Relaxed point defects in Sr6ScAlB6O18 (R-3)

Each is one defect in a periodic cell, named by the atoms that it adds and removes. Nearby atoms may have rearranged, and its site needn't be the most stable one. Unless it was free, the lattice is the bulk crystal's, which may come from another functional.

One O vacancy (Al4B24O71Sc4Sr24, charge +2), loosely relaxed in r2SCAN:
127
Lattice="-6.0199 -10.4267 0 6.0199 -10.4267 0 0 -6.9512 12.0021" pbc="T T T"
Sr 0.698 -16.909 0.245
Sr -2.915 -12.892 0.237
Sr 2.311 -11.871 0.224
O -1.178 -15.043 0.531
O 1.55 -14.362 0.491
O -0.37 -12.351 0.477
B 1.51 -5.609 0.847
B 0.504 -8.894 0.864
B -1.887 -6.35 0.864
O 0.417 -19.239 1.17
O -4.93 -11.718 1.244
O 1.555 -9.678 1.278
O -3.088 -6.839 1.307
O 1.667 -4.322 1.297
Al -0.004 -13.904 1.514
O 4.696 -10.365 1.533
O 4.298 -12.775 1.558
O -2.921 -10.499 1.727
O -0.518 -8.544 1.735
O 1.786 -6.692 1.693
O -1.069 -5.602 1.714
B -0.434 -19.741 2.076
B -4.122 -11 2.131
B 4.626 -11.663 2.224
O 0.349 -15.482 2.526
O -1.541 -13.41 2.54
O 1.16 -12.798 2.536
Sr 2.917 -14.918 2.755
Sr -0.607 -10.84 2.759
Sr -2.457 -15.773 2.851
Sc 0.007 -6.932 2.999
Sr -3.682 -8.363 3.266
Sr 0.598 -3.057 3.267
O -0.523 -19.4 3.371
O -4.556 -10.844 3.436
Sr 2.944 -9.449 3.424
O 4.833 -11.594 3.557
B 0.421 -15.845 3.858
B -1.896 -13.269 3.87
B 1.438 -12.561 3.869
O 1.427 -16.664 4.292
O -3.118 -13.74 4.288
O 1.618 -11.276 4.311
O 1.035 -8.233 4.32
O -1.665 -7.215 4.258
O 0.625 -5.35 4.281
Al -0.03 -20.89 4.589
O -2.904 -17.525 4.677
O -0.616 -15.479 4.715
O 4.59 -14.602 4.672
O 1.666 -13.638 4.717
O -1.072 -12.565 4.73
O -1.703 -9.572 4.709
B -1.464 -8.291 5.127
B -0.432 -4.994 5.131
B 1.891 -7.507 5.151
O 0.395 -22.421 5.547
O -1.567 -20.414 5.541
O 1.097 -19.722 5.5
Sr -0.596 -17.768 5.774
Sr 3.635 -12.489 5.805
Sr -3.081 -11.448 5.774
Sc -0.006 -13.9 6.018
Sr 3.08 -16.34 6.248
Sr -3.672 -15.322 6.288
Sr 0.534 -10.012 6.285
O -1.161 -8.041 6.45
O 1.56 -7.353 6.474
O -0.383 -5.373 6.457
B 1.422 -19.49 6.832
B 0.449 -22.802 6.877
B -1.921 -20.277 6.873
O 1.642 -18.213 7.262
O 1.069 -15.213 7.291
O -1.67 -14.172 7.306
O -4.559 -13.181 7.313
O 0.596 -12.32 7.306
O 2.885 -10.306 7.299
Al -0.001 -6.94 7.471
O -0.601 -22.453 7.722
O 1.642 -20.574 7.679
O -1.084 -19.561 7.725
O -1.666 -16.531 7.725
O 3.118 -14.045 7.741
O -1.448 -11.137 7.728
B -1.46 -15.25 8.163
B 1.897 -14.502 8.152
B -0.44 -11.958 8.163
O 4.485 -16.938 8.509
O -4.858 -16.24 8.507
O 0.393 -8.516 8.481
Sr 3.626 -19.409 8.713
Sr -3.083 -18.41 8.724
Sr -0.57 -24.746 8.753
Sc -0.007 -20.873 9.011
Sr 0.552 -16.987 9.233
Sr -2.921 -12.846 9.252
Sr 2.364 -11.879 9.251
O -1.163 -15.008 9.491
O 1.527 -14.365 9.48
O -0.369 -12.333 9.491
B 4.114 -16.821 9.828
B -4.511 -15.981 9.809
B 0.452 -8.93 9.787
O 1.101 -22.159 10.3
O -1.663 -21.21 10.321
O 0.591 -19.283 10.291
O 2.896 -17.269 10.265
O -4.327 -14.719 10.279
O 1.454 -9.722 10.265
Al -0.009 -13.898 10.5
O -0.592 -8.557 10.648
O 3.122 -20.946 10.733
O -1.466 -18.126 10.716
O -4.269 -17.076 10.658
O 4.941 -16.122 10.71
O -1.62 -23.566 10.809
B -0.449 -18.929 11.147
B -1.453 -22.265 11.203
B 1.917 -21.426 11.158
O 0.383 -15.484 11.533
O -1.526 -13.441 11.542
O 1.183 -12.809 11.531
Sr 2.845 -14.951 11.574
Sr -2.285 -15.929 11.741
Sr -0.563 -10.855 11.723
Sc -5.894 -17.443 11.791

One O vacancy (Al4B24O71Sc4Sr24, charge +1, atomic moments summing to 0.4 μB), loosely relaxed in r2SCAN:
127
Lattice="-6.0199 -10.4267 0 6.0199 -10.4267 0 0 -6.9512 12.0021" pbc="T T T"
Sr -2.912 -12.889 0.241
Sr 2.327 -11.866 0.244
Sr 0.61 -16.978 0.283
O -1.17 -15.033 0.505
O 1.547 -14.355 0.494
O -0.37 -12.347 0.476
B 0.478 -8.892 0.863
B -1.908 -6.343 0.853
B 1.475 -5.601 0.85
O 0.532 -19.309 1.187
O -4.916 -11.748 1.263
O 1.506 -9.698 1.288
O -3.112 -6.828 1.29
O 1.667 -4.316 1.289
Al -0.003 -13.906 1.508
O 4.67 -10.363 1.508
O 4.311 -12.771 1.557
O -2.904 -10.528 1.716
O -0.555 -8.538 1.723
O 1.698 -6.675 1.712
O -1.096 -5.593 1.709
B -0.547 -19.535 2.026
B -4.103 -11.024 2.141
B 4.648 -11.638 2.204
O 0.356 -15.473 2.53
O -1.545 -13.433 2.53
O 1.158 -12.795 2.535
Sr 2.91 -14.908 2.743
Sr -2.417 -15.849 2.797
Sr -0.597 -10.839 2.755
Sc -0.023 -6.934 2.998
Sr -3.718 -8.386 3.241
Sr 0.6 -3.057 3.263
O -0.441 -19.419 3.396
Sr 2.996 -9.389 3.377
O 4.86 -11.589 3.543
O -4.495 -10.9 3.462
B 0.425 -15.846 3.859
B -1.902 -13.302 3.859
B 1.444 -12.546 3.864
O 1.435 -16.66 4.291
O -3.115 -13.782 4.284
O 1.634 -11.262 4.3
O 1.033 -8.227 4.309
O -1.695 -7.231 4.265
O 0.601 -5.354 4.287
Al -0.009 -20.879 4.55
O -2.915 -17.511 4.698
O -0.612 -15.486 4.717
O 4.57 -14.606 4.685
O 1.665 -13.623 4.718
O -1.081 -12.589 4.722
O -1.685 -9.588 4.716
B -1.477 -8.302 5.132
B -0.447 -4.995 5.137
B 1.88 -7.509 5.151
O 0.391 -22.421 5.547
O -1.552 -20.406 5.541
O 1.133 -19.733 5.509
Sr -0.587 -17.792 5.75
Sr 3.643 -12.466 5.783
Sr -3.084 -11.455 5.758
Sc -0.004 -13.902 6.015
Sr 3.078 -16.346 6.252
Sr -3.665 -15.331 6.276
Sr 0.544 -10.008 6.274
O -1.175 -8.044 6.457
O 1.542 -7.364 6.476
O -0.395 -5.373 6.464
B 1.439 -19.495 6.841
B 0.451 -22.799 6.874
B -1.911 -20.275 6.869
O 1.646 -18.214 7.273
O 1.075 -15.211 7.294
O -1.672 -14.177 7.304
O -4.56 -13.184 7.31
O 0.591 -12.317 7.299
O 2.893 -10.305 7.296
Al -0.01 -6.942 7.479
O -0.595 -22.448 7.726
O 1.658 -20.573 7.695
O -1.078 -19.558 7.725
O -1.659 -16.537 7.722
O 3.117 -14.031 7.731
O -1.45 -11.138 7.731
B -1.457 -15.255 8.16
B 1.902 -14.496 8.155
B -0.442 -11.959 8.162
O 4.476 -16.935 8.515
O -4.864 -16.244 8.504
O 0.388 -8.518 8.487
Sr 3.634 -19.406 8.735
Sr -3.08 -18.417 8.726
Sr -0.574 -24.746 8.752
Sc 0.003 -20.866 9.014
Sr 0.568 -16.974 9.248
Sr -2.929 -12.851 9.269
Sr 2.367 -11.885 9.254
O -1.16 -15.012 9.488
O 1.539 -14.365 9.483
O -0.371 -12.337 9.489
B 4.127 -16.81 9.843
B -4.522 -15.993 9.812
B 0.452 -8.922 9.799
O 1.082 -22.163 10.313
O -1.663 -21.179 10.309
O 0.6 -19.272 10.293
O 2.913 -17.262 10.29
O -4.338 -14.729 10.279
O 1.46 -9.718 10.26
Al 0.001 -13.9 10.505
O 3.12 -20.967 10.734
O -1.453 -18.111 10.715
O -4.271 -17.09 10.651
O 4.964 -16.107 10.706
O -0.588 -8.554 10.66
O -1.643 -23.538 10.767
B -0.441 -18.919 11.149
B -1.452 -22.246 11.178
B 1.91 -21.439 11.166
O 0.387 -15.475 11.534
O -1.531 -13.444 11.536
O 1.175 -12.799 11.528
Sr 2.895 -14.958 11.672
Sr -0.567 -10.837 11.726
Sr -2.316 -15.923 11.751
Sc -5.886 -17.427 11.852

One Sr vacancy (Al4B24O72Sc4Sr23, charge -2), loosely relaxed in r2SCAN:
127
Lattice="-6.0199 -10.4267 0 6.0199 -10.4267 0 0 -6.9512 12.0021" pbc="T T T"
Sc 0.002 -0.01 0.005
Sr 0.489 -16.94 0.34
Sr -2.919 -12.963 0.312
Sr 2.34 -11.871 0.276
O -1.107 -14.945 0.402
O 1.55 -14.341 0.475
O -0.353 -12.3 0.463
B 0.441 -8.875 0.855
B -1.928 -6.374 0.862
B 1.457 -5.567 0.877
O 1.498 -4.254 1.226
O 0.677 -19.317 1.293
O -4.918 -11.733 1.28
O 4.369 -10.749 1.293
O 1.462 -9.679 1.287
O -3.148 -6.848 1.261
Al -0.036 -13.907 1.522
O -1.426 -18.262 1.616
O 4.341 -13.093 1.725
O -2.884 -10.54 1.716
O -0.599 -8.53 1.714
O 1.619 -6.642 1.725
O -1.127 -5.655 1.735
B -0.41 -18.991 2.116
B -4.097 -11.009 2.14
B 4.564 -11.817 2.162
O 0.41 -15.4 2.535
O -1.535 -13.347 2.491
O 1.181 -12.765 2.523
Sr -0.564 -10.845 2.738
Sr 2.904 -14.936 2.754
Sc 0.042 -6.919 3.008
Sr 3.111 -9.268 3.231
Sr 0.63 -3.099 3.239
Sr -3.654 -8.401 3.25
O -0.345 -19.336 3.459
O 4.885 -11.574 3.481
O -4.461 -10.878 3.466
B 0.388 -15.83 3.835
B -1.902 -13.305 3.81
B 1.481 -12.512 3.848
O 1.395 -16.691 4.25
O -3.139 -13.622 4.284
O 1.684 -11.23 4.281
O 1.04 -8.265 4.318
O -1.693 -7.23 4.303
O 0.561 -5.352 4.332
Al 0.02 -20.877 4.488
O 4.531 -14.617 4.74
O 1.704 -13.586 4.712
O -1.032 -12.611 4.697
O -1.656 -9.594 4.726
O -0.573 -15.451 4.762
O -2.871 -17.702 4.87
B -1.473 -8.304 5.155
B 1.889 -7.612 5.215
B -0.475 -4.997 5.184
O 0.402 -22.426 5.522
O -1.506 -20.435 5.521
O 1.184 -19.754 5.517
Sr -0.563 -17.8 5.674
Sr 3.682 -12.44 5.74
Sr -3.068 -11.485 5.727
Sr -3.49 -15.396 6.002
Sc 0.013 -13.895 5.975
Sr 3.065 -16.346 6.231
Sr 0.554 -10.016 6.259
O -1.204 -8.062 6.491
O 1.474 -7.413 6.516
O -0.431 -5.39 6.504
B 0.473 -22.821 6.843
B -1.894 -20.263 6.831
B 1.469 -19.497 6.842
O 1.663 -18.214 7.278
O 1.1 -15.208 7.287
O -1.661 -14.173 7.283
O -4.542 -13.219 7.266
O 0.599 -12.3 7.312
O 2.906 -10.292 7.261
Al -0.025 -6.94 7.511
O -0.56 -22.454 7.707
O 1.682 -20.569 7.706
O -1.072 -19.54 7.693
O -1.649 -16.536 7.705
O 3.121 -13.998 7.727
O -1.462 -11.146 7.728
B -1.463 -15.252 8.138
B 1.914 -14.484 8.149
B -0.448 -11.959 8.161
O 4.45 -16.923 8.541
O -4.887 -16.272 8.54
O 0.339 -8.521 8.538
Sr -0.56 -24.751 8.74
Sr -3.097 -18.406 8.73
Sr 3.653 -19.404 8.762
Sc 0.003 -20.848 8.986
Sr 0.567 -16.948 9.249
Sr -2.95 -12.889 9.255
Sr 2.36 -11.881 9.258
O -1.174 -15.002 9.471
O 1.54 -14.363 9.474
O -0.386 -12.346 9.486
B 4.088 -16.789 9.871
B -4.578 -16.021 9.859
B 0.439 -8.907 9.86
O -1.683 -21.123 10.227
O 1.073 -22.152 10.289
O 0.581 -19.258 10.268
O 2.882 -17.272 10.296
O -4.383 -14.738 10.299
O 1.462 -9.715 10.27
Al 0.009 -13.9 10.515
O -1.633 -23.472 10.692
O 3.114 -20.974 10.708
O -1.461 -18.081 10.7
O -4.353 -17.1 10.71
O 4.921 -16.078 10.726
O -0.589 -8.56 10.734
B -1.428 -22.18 11.11
B -0.45 -18.893 11.139
B 1.902 -21.436 11.153
O 0.364 -15.463 11.524
O -1.537 -13.449 11.539
O 1.211 -12.811 11.521
Sr -2.382 -15.932 11.759
Sr 2.945 -14.852 11.802
Sr -0.58 -10.872 11.755

One Sr vacancy (Al4B24O72Sc4Sr23, charge -1, atomic moments summing to 0.9 μB), loosely relaxed in r2SCAN:
127
Lattice="-6.0199 -10.4267 0 6.0199 -10.4267 0 0 -6.9512 12.0021" pbc="T T T"
Sr 0.507 -16.933 0.328
Sr -2.905 -12.925 0.3
Sr 2.344 -11.87 0.269
O -1.107 -14.937 0.403
O 1.553 -14.344 0.479
O -0.345 -12.295 0.465
B 0.44 -8.871 0.853
B -1.922 -6.375 0.864
B 1.463 -5.574 0.875
O 1.512 -4.261 1.225
O 0.665 -19.314 1.283
O -4.917 -11.737 1.28
O 4.367 -10.742 1.289
O 1.465 -9.67 1.286
O -3.139 -6.847 1.271
Al -0.027 -13.901 1.514
O -1.429 -18.269 1.618
O 4.35 -13.089 1.725
O -2.889 -10.537 1.717
O -0.593 -8.518 1.714
O 1.636 -6.618 1.746
O -1.118 -5.652 1.736
B -0.406 -19 2.117
B -4.1 -11.012 2.142
B 4.565 -11.809 2.156
O 0.402 -15.402 2.536
O -1.531 -13.341 2.487
O 1.182 -12.767 2.521
Sr 2.905 -14.928 2.75
Sr -0.558 -10.836 2.741
Sc 0.016 -6.922 3.027
Sr 3.1 -9.302 3.246
Sr 0.606 -3.08 3.249
Sr -3.65 -8.408 3.255
O -0.347 -19.332 3.454
O 4.876 -11.564 3.477
O -4.466 -10.88 3.468
B 0.389 -15.829 3.835
B -1.899 -13.308 3.805
B 1.474 -12.517 3.849
O 1.396 -16.689 4.247
O -3.136 -13.636 4.27
O 1.669 -11.233 4.282
O 1.036 -8.265 4.312
O -1.692 -7.232 4.305
O 0.562 -5.349 4.325
Al 0.017 -20.877 4.496
O 4.534 -14.616 4.741
O 1.697 -13.589 4.714
O -1.045 -12.62 4.701
O -1.657 -9.592 4.725
O -0.565 -15.455 4.766
O -2.879 -17.698 4.852
B -1.472 -8.306 5.162
B 1.883 -7.613 5.208
B -0.472 -4.996 5.183
O 0.398 -22.432 5.514
O -1.513 -20.43 5.517
O 1.18 -19.754 5.513
Sr -0.563 -17.802 5.678
Sr 3.671 -12.435 5.749
Sr -3.07 -11.472 5.734
Sr -3.513 -15.395 6.035
Sc 0.018 -13.894 5.989
Sr 3.064 -16.348 6.248
Sr 0.554 -10.021 6.266
O -1.196 -8.063 6.494
O 1.479 -7.415 6.509
O -0.424 -5.389 6.503
B 0.473 -22.822 6.836
B -1.895 -20.263 6.832
B 1.466 -19.497 6.839
O 1.661 -18.214 7.271
O 1.098 -15.205 7.295
O -1.664 -14.176 7.282
O -4.541 -13.219 7.255
O 0.599 -12.303 7.317
O 2.906 -10.292 7.263
Al -0.022 -6.94 7.516
O -0.557 -22.457 7.703
O 1.682 -20.569 7.702
O -1.072 -19.54 7.692
O -1.655 -16.536 7.7
O 3.121 -14.001 7.735
O -1.458 -11.15 7.733
B -1.467 -15.254 8.139
B 1.912 -14.481 8.158
B -0.446 -11.961 8.169
O 4.455 -16.924 8.538
O -4.877 -16.273 8.535
O 0.352 -8.525 8.536
Sr -0.555 -24.749 8.743
Sr -3.092 -18.413 8.729
Sr 3.647 -19.401 8.754
Sc 0.007 -20.848 8.981
Sr 0.567 -16.957 9.238
Sr 2.368 -11.879 9.247
Sr -2.956 -12.885 9.251
O -1.179 -15.008 9.472
O 1.535 -14.355 9.482
O -0.384 -12.343 9.497
B 4.092 -16.789 9.866
B -4.573 -16.023 9.856
B 0.441 -8.912 9.858
O -1.68 -21.126 10.227
O 1.074 -22.151 10.29
O 0.586 -19.257 10.268
O 2.883 -17.26 10.294
O -4.377 -14.742 10.299
O 1.458 -9.722 10.28
Al -0.005 -13.908 10.504
O -1.634 -23.475 10.704
O 3.111 -20.97 10.709
O -1.459 -18.085 10.705
O -4.351 -17.104 10.708
O 4.926 -16.082 10.725
O -0.591 -8.561 10.727
B -1.427 -22.179 11.112
B -0.442 -18.892 11.138
B 1.901 -21.435 11.154
O 0.366 -15.461 11.523
O -1.535 -13.449 11.541
O 1.212 -12.82 11.535
Sr -0.609 -10.865 11.749
Sr -2.385 -15.927 11.757
Sr 2.947 -14.877 11.779
Sc 0.004 -6.974 11.993

One Sc vacancy (Al4B24O72Sc3Sr24, charge -3), relaxed in r2SCAN:
127
Lattice="-6.0199 -10.4267 0 6.0199 -10.4267 0 0 -6.9512 12.0021" pbc="T T T"
Sr 0.5 -17.064 0.207
Sr -2.987 -12.754 0.205
Sr 2.492 -11.89 0.199
O -1.155 -15.002 0.487
O 1.529 -14.355 0.488
O -0.373 -12.354 0.489
B 0.409 -8.9 0.824
B -1.889 -6.329 0.824
B 1.486 -5.626 0.825
O 1.376 -9.755 1.259
O -3.113 -6.74 1.258
O 1.741 -4.362 1.262
O 0.74 -19.026 1.494
Al 0.001 -13.905 1.497
O -4.807 -11.984 1.497
O 4.068 -10.702 1.495
O -1.467 -18.099 1.749
O -0.617 -8.52 1.692
O 1.67 -6.705 1.693
O -1.046 -5.63 1.691
O 4.367 -13.076 1.753
O -2.9 -10.537 1.752
B -0.393 -18.863 2.201
B 4.494 -11.764 2.204
B -4.099 -11.083 2.203
O 0.375 -15.459 2.538
O -1.534 -13.452 2.537
O 1.16 -12.8 2.538
Sr -2.352 -15.924 2.699
Sr 2.925 -14.938 2.699
Sr -0.572 -10.853 2.697
Sc 0 -6.952 2.962
Sr 3.093 -9.391 3.241
Sr -3.658 -8.404 3.246
Sr 0.57 -3.054 3.248
O -0.448 -19.301 3.537
O 4.9 -11.594 3.54
O -4.449 -10.814 3.538
B 0.448 -15.844 3.858
B -1.903 -13.32 3.857
B 1.459 -12.546 3.857
O 1.457 -16.654 4.301
O -3.11 -13.786 4.3
O 1.659 -11.267 4.301
O 1.08 -8.244 4.268
O -1.657 -7.241 4.267
O 0.581 -5.372 4.266
Al 0.001 -20.853 4.491
O -2.91 -17.458 4.697
O -0.591 -15.493 4.722
O 4.535 -14.648 4.694
O 1.674 -13.621 4.72
O -1.079 -12.596 4.72
O -1.62 -9.605 4.695
B -1.436 -8.318 5.121
B 1.902 -7.514 5.122
B -0.464 -5.025 5.12
O 0.393 -22.409 5.554
O -1.544 -20.416 5.552
O 1.152 -19.733 5.553
Sr -0.58 -17.813 5.733
Sr 3.678 -12.455 5.736
Sr -3.093 -11.441 5.733
Sc 0.002 -13.903 5.998
Sr 3.092 -16.364 6.264
Sr -3.679 -15.35 6.264
Sr 0.586 -9.996 6.267
O -1.151 -8.073 6.445
O 1.546 -7.39 6.445
O -0.392 -5.396 6.443
B 0.465 -22.779 6.878
B -1.901 -20.293 6.876
B 1.438 -19.487 6.877
O 1.623 -18.201 7.304
O 1.08 -15.21 7.278
O -1.673 -14.184 7.277
O -4.534 -13.157 7.303
O 0.592 -12.313 7.276
O 2.911 -10.348 7.302
Al 0 -6.952 7.505
O -0.58 -22.433 7.731
O 1.659 -20.565 7.73
O -1.079 -19.562 7.729
O -1.657 -16.538 7.697
O 3.112 -14.02 7.697
O -1.455 -11.151 7.696
B -1.457 -15.259 8.14
B 1.904 -14.486 8.14
B -0.446 -11.962 8.139
O 4.45 -16.992 8.458
O -4.899 -16.213 8.458
O 0.449 -8.505 8.459
Sr -0.569 -24.751 8.746
Sr 3.659 -19.4 8.755
Sr -3.089 -18.416 8.752
Sc 0.002 -20.853 9.035
Sr 0.574 -16.955 9.299
Sr -2.925 -12.866 9.3
Sr 2.354 -11.882 9.295
O -1.158 -15.005 9.46
O 1.535 -14.355 9.46
O -0.373 -12.347 9.459
B 4.101 -16.722 9.793
B -4.493 -16.042 9.793
B 0.394 -8.943 9.795
O 2.901 -17.267 10.246
O -4.366 -14.73 10.245
O 1.468 -9.707 10.247
O 1.047 -22.175 10.305
O -1.669 -21.101 10.304
O 0.619 -19.285 10.305
O -4.067 -17.104 10.502
O 4.808 -15.822 10.5
Al 0.001 -13.901 10.501
O -0.738 -8.78 10.503
O -1.74 -23.444 10.733
O 3.114 -21.066 10.738
O -1.374 -18.052 10.738
B -1.484 -22.18 11.171
B 1.891 -21.477 11.172
B -0.407 -18.906 11.173
O 0.375 -15.452 11.508
O -1.527 -13.45 11.508
O 1.158 -12.804 11.509
Sr -2.488 -15.915 11.797
Sr 2.989 -15.052 11.794
Sr -0.501 -10.74 11.788

One Al vacancy (Al3B24O72Sc4Sr24, charge -3), loosely relaxed in r2SCAN:
127
Lattice="-6.0199 -10.4267 0 6.0199 -10.4267 0 0 -6.9512 12.0021" pbc="T T T"
Sc -0.001 -20.854 0.07
Sr 0.588 -16.937 0.219
Sr -2.925 -12.895 0.223
Sr 2.334 -11.873 0.233
O -1.156 -15.003 0.467
O 1.53 -14.352 0.468
O -0.375 -12.35 0.467
B 0.45 -8.901 0.853
B -1.915 -6.364 0.852
B 1.463 -5.583 0.854
O -3.131 -6.835 1.249
O 0.548 -19.221 1.258
O -4.881 -11.715 1.258
O 4.334 -10.767 1.257
O 1.467 -9.717 1.251
O 1.664 -4.295 1.254
O -1.515 -18.029 1.502
Al -0.002 -13.9 1.511
O 4.332 -13.15 1.505
O -2.819 -10.526 1.505
O -0.571 -8.54 1.717
O 1.661 -6.648 1.716
O -1.092 -5.661 1.716
B -0.472 -18.705 2.088
B 4.397 -11.908 2.089
B -3.926 -11.09 2.091
O 0.372 -15.469 2.517
O -1.546 -13.439 2.519
O 1.171 -12.797 2.52
Sr -2.338 -15.955 2.753
Sr 2.953 -14.895 2.758
Sr -0.61 -10.851 2.756
Sc -0.001 -6.95 3.015
Sr 2.212 -18.918 3.301
Sr -5.456 -13.308 3.298
Sr 3.235 -9.483 3.296
O -0.36 -18.777 3.422
O 4.403 -11.771 3.423
O -4.048 -11.15 3.424
B 0.489 -15.85 3.853
B -1.935 -13.35 3.855
B 1.442 -12.503 3.856
O 1.565 -16.575 4.262
O -3.101 -13.919 4.263
O 1.533 -11.209 4.264
O 1.14 -8.228 4.27
O -1.677 -7.3 4.269
O 0.536 -5.324 4.27
O -2.922 -17.359 4.74
O -0.537 -15.527 4.729
O 4.454 -14.702 4.739
O 1.676 -13.553 4.732
O -1.143 -12.623 4.731
O -1.535 -9.643 4.736
B -1.444 -8.35 5.146
B 1.932 -7.501 5.146
B -0.491 -5.002 5.146
O 0.359 -22.925 5.578
O -1.97 -20.126 5.577
O 1.617 -19.506 5.577
Sr -0.567 -17.965 5.702
Sr 3.811 -12.364 5.685
Sr -3.24 -11.37 5.698
Sc -0.002 -13.901 5.983
Sr 3.075 -16.383 6.243
Sr 0.605 -9.998 6.239
Sr -3.687 -15.323 6.252
O -1.172 -8.057 6.482
O 1.542 -7.414 6.482
O -0.373 -5.382 6.482
B 0.471 -22.999 6.912
B -2.091 -20.188 6.911
B 1.623 -19.371 6.911
O 1.092 -15.188 7.283
O -1.662 -14.202 7.282
O 0.569 -12.31 7.284
O 1.686 -18.13 7.498
O -4.507 -13.248 7.499
O 2.822 -10.327 7.496
Al -0.002 -6.949 7.49
O -0.55 -22.483 7.742
O 1.686 -20.511 7.743
O -1.137 -19.562 7.744
O -1.664 -16.555 7.747
O 3.131 -14.014 7.746
O -1.47 -11.136 7.749
B -1.464 -15.266 8.146
B 1.915 -14.485 8.146
B -0.452 -11.951 8.148
O 4.485 -16.928 8.535
O -4.865 -16.276 8.533
O 0.376 -8.503 8.53
Sr -0.584 -24.774 8.781
Sr 3.69 -19.401 8.773
Sr -3.098 -18.376 8.782
Sc 0.001 -20.853 8.931
Sr 0.547 -16.942 9.276
Sr -2.917 -12.865 9.273
Sr 2.359 -11.905 9.286
O -1.172 -14.993 9.477
O 1.532 -14.368 9.477
O -0.361 -12.339 9.48
B 4.124 -16.795 9.863
B -4.569 -16.027 9.861
B 0.441 -8.88 9.859
O 1.073 -22.161 10.289
O -1.671 -21.128 10.29
O 0.597 -19.269 10.289
O 2.908 -17.252 10.296
O -4.357 -14.746 10.294
O 1.446 -9.704 10.291
Al 0.001 -13.902 10.503
O -1.664 -23.483 10.708
O 3.107 -20.979 10.707
O -1.447 -18.099 10.708
O -4.351 -17.1 10.714
O 4.945 -16.07 10.715
O -0.597 -8.534 10.712
B -1.452 -22.201 11.142
B 1.891 -21.436 11.142
B -0.442 -18.922 11.141
O 0.36 -15.464 11.524
O -1.535 -13.43 11.522
O 1.171 -12.806 11.524
Sr -2.36 -15.901 11.723
Sr 2.909 -14.946 11.729
Sr -0.548 -10.853 11.739

One Al vacancy (Al3B24O72Sc4Sr24, charge -2, atomic moments summing to 0.9 μB), loosely relaxed in r2SCAN:
127
Lattice="-6.0199 -10.4267 0 6.0199 -10.4267 0 0 -6.9512 12.0021" pbc="T T T"
Sc 0.004 -20.854 0.048
Sr 0.595 -16.929 0.217
Sr -2.921 -12.905 0.231
Sr 2.323 -11.874 0.234
O -1.157 -15.003 0.468
O 1.533 -14.353 0.467
O -0.373 -12.347 0.468
B 0.45 -8.897 0.853
B -1.913 -6.366 0.852
B 1.46 -5.585 0.852
O 0.552 -19.229 1.265
O -4.888 -11.716 1.259
O 4.339 -10.761 1.26
O 1.469 -9.712 1.256
O -3.128 -6.839 1.257
O 1.658 -4.297 1.256
O -1.513 -18.037 1.517
Al -0.001 -13.902 1.511
O 4.336 -13.142 1.521
O -2.826 -10.524 1.517
O -0.574 -8.54 1.715
O 1.661 -6.652 1.713
O -1.092 -5.658 1.714
B -0.472 -18.726 2.085
B 4.415 -11.893 2.083
B -3.942 -11.084 2.085
O 0.371 -15.472 2.52
O -1.543 -13.438 2.523
O 1.172 -12.797 2.521
Sr -2.353 -15.938 2.756
Sr 2.941 -14.913 2.757
Sr -0.597 -10.85 2.764
Sc 0 -6.948 3.015
Sr 3.205 -9.472 3.303
Sr -3.786 -8.475 3.308
Sr 0.58 -2.909 3.291
O -0.379 -18.808 3.424
O 4.441 -11.768 3.422
O -4.069 -11.126 3.422
B 0.48 -15.85 3.856
B -1.928 -13.343 3.858
B 1.446 -12.512 3.856
O 1.546 -16.589 4.271
O -3.102 -13.897 4.271
O 1.556 -11.22 4.271
O 1.129 -8.235 4.272
O -1.68 -7.284 4.271
O 0.547 -5.326 4.271
O -2.92 -17.381 4.734
O -0.549 -15.524 4.728
O 4.47 -14.688 4.733
O 1.677 -13.566 4.728
O -1.132 -12.615 4.73
O -1.555 -9.631 4.731
B -1.449 -8.338 5.142
B 1.926 -7.509 5.144
B -0.481 -4.999 5.143
O 0.375 -22.887 5.582
O -1.942 -20.162 5.58
O 1.578 -19.51 5.58
Sr -0.571 -17.94 5.713
Sr 3.778 -12.375 5.705
Sr -3.212 -11.376 5.7
Sc -0.001 -13.901 5.985
Sr 3.075 -16.369 6.246
Sr -3.673 -15.341 6.244
Sr 0.593 -10.004 6.235
O -1.174 -8.054 6.478
O 1.541 -7.415 6.48
O -0.373 -5.38 6.479
B 0.467 -22.971 6.922
B -2.069 -20.2 6.918
B 1.602 -19.385 6.919
O 1.09 -15.191 7.283
O -1.664 -14.199 7.285
O 0.573 -12.31 7.286
O 1.681 -18.137 7.482
O -4.513 -13.24 7.483
O 2.828 -10.328 7.477
Al -0.002 -6.949 7.489
O -0.554 -22.473 7.742
O 1.678 -20.518 7.741
O -1.128 -19.566 7.74
O -1.66 -16.554 7.741
O 3.127 -14.013 7.739
O -1.469 -11.137 7.745
B -1.461 -15.265 8.146
B 1.912 -14.484 8.145
B -0.451 -11.953 8.148
O 4.485 -16.928 8.535
O -4.862 -16.276 8.532
O 0.372 -8.506 8.53
Sr -0.599 -24.781 8.781
Sr 3.693 -19.401 8.766
Sr -3.1 -18.37 8.765
Sc -0.001 -20.852 8.959
Sr 0.557 -16.937 9.267
Sr -2.91 -12.87 9.28
Sr 2.356 -11.907 9.275
O -1.17 -14.997 9.478
O 1.534 -14.367 9.477
O -0.363 -12.336 9.481
B 4.12 -16.8 9.862
B -4.568 -16.022 9.859
B 0.445 -8.885 9.857
O 1.081 -22.154 10.285
O -1.67 -21.134 10.287
O 0.594 -19.264 10.286
O 2.906 -17.261 10.294
O -4.362 -14.739 10.288
O 1.454 -9.704 10.286
Al 0 -13.902 10.502
O -1.662 -23.487 10.711
O 3.114 -20.971 10.711
O -1.451 -18.099 10.71
O -4.349 -17.095 10.714
O 4.94 -16.077 10.719
O -0.591 -8.54 10.716
B -1.454 -22.206 11.144
B 1.9 -21.432 11.143
B -0.444 -18.918 11.143
O 0.362 -15.465 11.523
O -1.535 -13.432 11.521
O 1.169 -12.804 11.521
Sr -2.357 -15.894 11.717
Sr 2.906 -14.938 11.718
Sr -0.55 -10.864 11.734
